Relaxed surfaces of ZnBeSe2 (P-4m2)

Miller indices refer to the conventional cell with roughly a = 3.8 Å, c = 5.4 Å. A slab's termination, or an adsorbate's site, needn't be the most stable one. Unless it was free, the lattice is the bulk crystal's, which may come from another functional.

A (100) slab (4 Be, 8 Se and 4 Zn atoms), relaxed in r2SCAN with the first 8 atoms held:
16
Lattice="3.8132 0 0 0 5.4685 0 0 0 27.2862" pbc="T T F"
Zn 0 0 10.783
Se 1.907 1.504 10.783
Be 1.907 2.734 12.69
Se 0 3.965 12.69
Zn 0 0 14.596
Se 1.907 1.504 14.596
Be 1.907 2.734 16.503
Se 0 3.965 16.503
Se 1.907 1.622 6.896
Zn 0 0.364 7.422
Be 1.907 2.714 8.829
Se 0 3.953 8.863
Se 1.907 1.461 18.369
Zn 0 5.404 18.514
Be 1.907 3.055 19.856
Se 0 3.966 20.483

A (112) slab (7 Be, 14 Se and 7 Zn atoms), relaxed in r2SCAN:
28
Lattice="5.3927 0 0 0 7.6802 0 0 0 25.6513" pbc="T T F"
Se 4.152 1.847 6.848
Se 3.915 5.953 7.039
Zn 5.075 3.936 7.483
Be 5.086 0.026 7.558
Zn 2.797 1.999 8.867
Be 2.752 5.842 8.943
Se 1.409 7.668 8.903
Se 1.429 4.012 9.099
Se 4.106 5.769 10.801
Zn 0.051 0.119 10.929
Be 0.064 3.938 10.924
Se 4.084 2.128 10.979
Se 1.413 3.877 12.732
Be 2.756 2.054 12.826
Zn 2.77 5.894 12.826
Se 1.413 0.231 12.919
Be 0.064 0.17 14.727
Se 4.084 1.98 14.672
Zn 0.051 3.989 14.722
Se 4.106 6.019 14.85
Se 1.429 0.096 16.553
Se 1.409 4.12 16.748
Be 2.752 5.947 16.708
Zn 2.797 2.109 16.785
Be 5.086 4.082 18.094
Zn 5.075 0.173 18.168
Se 3.915 5.835 18.612
Se 4.152 2.262 18.803
